Relaxed structures from a DFT study of these cases:
- an inhibitor layer of (dimethylamino)trimethylsilane (bound by SiMe3(NMe2) → SiC3H9* + C2H6N*) on Ru(0001), with a quarter layer of O in hcp hollows (2×2)
- a full inhibitor layer of (dimethylamino)trimethylsilane (bound by SiMe3(NMe2) → SiC3H9* + C2H6N*) on Ru(0001), with a quarter layer of O in hcp hollows (2×2)

They can include metastable forms and reference structures, such as a clean host or a free molecule. Learned potentials proposed many of the starting structures, and made any amorphous part.

A slab (O7Ru112), relaxed in r2SCAN+rVV10 with the first 56 atoms held:
119
Lattice="14.2712 0 0 -7.1356 12.3592 0 0 0 25" pbc="T T F"
Ru 4.077 0.589 6
Ru 11.213 0.589 6
Ru -0.51 1.471 6
Ru 6.626 1.471 6
Ru 2.039 2.354 6
Ru 9.174 2.354 6
Ru 4.587 3.237 6
Ru 11.723 3.237 6
Ru 0 4.12 6
Ru 7.136 4.12 6
Ru 2.548 5.003 6
Ru 9.684 5.003 6
Ru -2.039 5.885 6
Ru 5.097 5.885 6
Ru 0.51 6.768 6
Ru 7.645 6.768 6
Ru -4.078 7.651 6
Ru 3.058 7.651 6
Ru -1.529 8.534 6
Ru 5.607 8.534 6
Ru 1.019 9.417 6
Ru 8.155 9.417 6
Ru -3.568 10.299 6
Ru 3.568 10.299 6
Ru -1.019 11.182 6
Ru 6.116 11.182 6
Ru -5.606 12.065 6
Ru 1.529 12.065 6
Ru 5.606 0.294 8.126
Ru 12.742 0.294 8.126
Ru 1.019 1.177 8.126
Ru 8.155 1.177 8.126
Ru 3.568 2.06 8.126
Ru 10.703 2.06 8.126
Ru -1.019 2.943 8.126
Ru 6.116 2.943 8.126
Ru 1.529 3.826 8.126
Ru 8.665 3.826 8.126
Ru 4.078 4.708 8.126
Ru 11.213 4.708 8.126
Ru -0.51 5.591 8.126
Ru 6.626 5.591 8.126
Ru 2.039 6.474 8.126
Ru 9.174 6.474 8.126
Ru -2.549 7.357 8.126
Ru 4.587 7.357 8.126
Ru 0 8.239 8.126
Ru 7.136 8.239 8.126
Ru -4.587 9.122 8.126
Ru 2.548 9.122 8.126
Ru -2.039 10.005 8.126
Ru 5.097 10.005 8.126
Ru 0.51 10.888 8.126
Ru 7.645 10.888 8.126
Ru -4.077 11.771 8.126
Ru 3.058 11.771 8.126
Ru 4.077 0.586 10.219
Ru 9.174 2.351 10.218
Ru 0 4.117 10.218
Ru 5.096 5.882 10.218
Ru -4.077 7.649 10.218
Ru 1.019 9.413 10.218
Ru 6.116 11.18 10.218
Ru 11.231 0.609 10.28
Ru 6.634 1.441 10.277
Ru -0.54 1.475 10.28
Ru 2.057 2.375 10.277
Ru 4.557 3.242 10.278
Ru 11.732 3.206 10.277
Ru 7.154 4.14 10.279
Ru 2.557 4.972 10.278
Ru 9.654 5.007 10.279
Ru -2.021 5.907 10.278
Ru 7.654 6.737 10.279
Ru 0.48 6.772 10.278
Ru 3.077 7.672 10.277
Ru -1.52 8.503 10.278
Ru 5.577 8.539 10.28
Ru 8.173 9.437 10.28
Ru -3.598 10.304 10.278
Ru 3.577 10.269 10.28
Ru -1.001 11.203 10.277
Ru -5.598 12.034 10.279
Ru 1.499 12.07 10.279
Ru 1.018 1.175 12.274
Ru 6.115 2.94 12.274
Ru 11.212 4.706 12.272
Ru 2.037 6.472 12.273
Ru 7.135 8.236 12.274
Ru -2.041 10.003 12.273
Ru 3.055 11.769 12.274
Ru 5.699 0.274 12.373
Ru 12.712 0.378 12.374
Ru 8.095 1.108 12.371
Ru 10.797 2.041 12.372
Ru 3.538 2.143 12.371
Ru -1.078 2.874 12.37
Ru 1.622 3.806 12.373
Ru 8.634 3.907 12.373
Ru 4.019 4.638 12.371
Ru 6.719 5.571 12.374
Ru -0.54 5.674 12.371
Ru 9.114 6.402 12.372
Ru -2.457 7.337 12.373
Ru 4.558 7.44 12.37
Ru -0.059 8.17 12.371
Ru 2.642 9.103 12.372
Ru -4.617 9.204 12.37
Ru 5.038 9.936 12.374
Ru 7.739 10.868 12.375
Ru 0.479 10.971 12.372
Ru -4.136 11.7 12.37
O 4.078 0.586 13.499
O 9.174 2.348 13.5
O 0.001 4.118 13.5
O 5.097 5.882 13.5
O -4.079 7.644 13.5
O 1.018 9.413 13.499
O 6.117 11.179 13.502

A slab (C5H15NO7Ru112Si), relaxed in r2SCAN+rVV10 with the first 56 atoms held:
141
Lattice="14.2712 0 0 -7.1356 12.3592 0 0 0 25" pbc="T T F"
Ru 4.077 0.589 6
Ru 11.213 0.589 6
Ru -0.51 1.471 6
Ru 6.626 1.471 6
Ru 2.039 2.354 6
Ru 9.174 2.354 6
Ru 4.587 3.237 6
Ru 11.723 3.237 6
Ru 0 4.12 6
Ru 7.136 4.12 6
Ru 2.548 5.003 6
Ru 9.684 5.003 6
Ru -2.039 5.885 6
Ru 5.097 5.885 6
Ru 0.51 6.768 6
Ru 7.645 6.768 6
Ru -4.078 7.651 6
Ru 3.058 7.651 6
Ru -1.529 8.534 6
Ru 5.607 8.534 6
Ru 1.019 9.417 6
Ru 8.155 9.417 6
Ru -3.568 10.299 6
Ru 3.568 10.299 6
Ru -1.019 11.182 6
Ru 6.116 11.182 6
Ru -5.606 12.065 6
Ru 1.529 12.065 6
Ru 5.606 0.294 8.126
Ru 12.742 0.294 8.126
Ru 1.019 1.177 8.126
Ru 8.155 1.177 8.126
Ru 3.568 2.06 8.126
Ru 10.703 2.06 8.126
Ru -1.019 2.943 8.126
Ru 6.116 2.943 8.126
Ru 1.529 3.826 8.126
Ru 8.665 3.826 8.126
Ru 4.078 4.708 8.126
Ru 11.213 4.708 8.126
Ru -0.51 5.591 8.126
Ru 6.626 5.591 8.126
Ru 2.039 6.474 8.126
Ru 9.174 6.474 8.126
Ru -2.549 7.357 8.126
Ru 4.587 7.357 8.126
Ru 0 8.239 8.126
Ru 7.136 8.239 8.126
Ru -4.587 9.122 8.126
Ru 2.548 9.122 8.126
Ru -2.039 10.005 8.126
Ru 5.097 10.005 8.126
Ru 0.51 10.888 8.126
Ru 7.645 10.888 8.126
Ru -4.077 11.771 8.126
Ru 3.058 11.771 8.126
Ru 4.078 0.587 10.213
Ru 11.223 0.612 10.241
Ru 9.182 2.355 10.228
Ru -0.007 4.114 10.218
Ru 5.09 5.893 10.223
Ru -4.078 7.649 10.224
Ru 1.022 9.411 10.221
Ru 3.563 10.269 10.242
Ru 6.12 11.179 10.244
Ru 6.642 1.439 10.276
Ru -0.523 1.484 10.26
Ru 2.05 2.362 10.281
Ru 4.554 3.24 10.275
Ru 11.736 3.208 10.274
Ru 7.165 4.158 10.267
Ru 2.552 4.967 10.274
Ru 9.658 4.993 10.27
Ru -2.018 5.905 10.272
Ru 0.481 6.77 10.275
Ru 7.633 6.754 10.269
Ru 3.08 7.669 10.279
Ru -1.524 8.503 10.272
Ru 5.59 8.524 10.257
Ru 8.169 9.428 10.257
Ru -3.594 10.304 10.276
Ru -1 11.2 10.282
Ru -5.599 12.05 10.26
Ru 1.508 12.062 10.281
Ru 12.72 0.304 12.333
Ru 0.984 1.136 12.28
Ru 6.11 2.937 12.262
Ru 11.213 4.703 12.271
Ru 2.036 6.468 12.271
Ru 9.154 6.469 12.318
Ru 7.114 8.292 12.277
Ru -2.037 10.001 12.274
Ru 5.072 9.998 12.33
Ru 7.706 10.873 12.307
Ru 3.122 11.756 12.271
Ru 5.698 0.27 12.367
Ru 8.11 1.095 12.365
Ru 3.528 2.138 12.369
Ru 10.774 2.066 12.366
Ru -1.091 2.861 12.367
Ru 1.61 3.795 12.376
Ru 4 4.645 12.361
Ru -0.548 5.669 12.369
Ru -2.451 7.339 12.371
Ru 4.553 7.45 12.371
Ru -0.06 8.167 12.368
Ru 2.614 9.082 12.366
Ru -4.621 9.219 12.366
Ru 0.482 10.969 12.378
Ru -4.136 11.713 12.365
Ru 8.632 3.922 12.464
Ru 6.705 5.583 12.459
O 4.08 0.588 13.504
O 9.188 2.285 13.537
O -0.013 4.105 13.494
O 5.004 5.905 13.531
O -4.054 7.687 13.509
O 1.007 9.407 13.507
O 4.593 11.472 13.844
N 7.575 4.646 14.132
H 6.337 2.832 14.201
H 8.858 6.234 14.724
C 6.732 3.677 14.827
C 8.231 5.459 15.164
H 5.87 4.169 15.287
Si 4.632 11.448 15.526
H 7.316 3.143 15.585
H 6.643 10.023 15.565
H 7.085 11.731 15.611
H 10.334 1.093 15.67
H 3.674 9.177 15.681
H 2.4 10.396 15.673
H 12.043 1.531 15.76
H 8.859 4.82 15.795
H 7.472 5.943 15.789
C 6.374 10.993 15.993
C 11.3 0.798 16.088
C 3.398 10.166 16.058
H 3.333 10.105 17.147
H 6.501 10.931 17.077
H 11.231 0.851 17.178
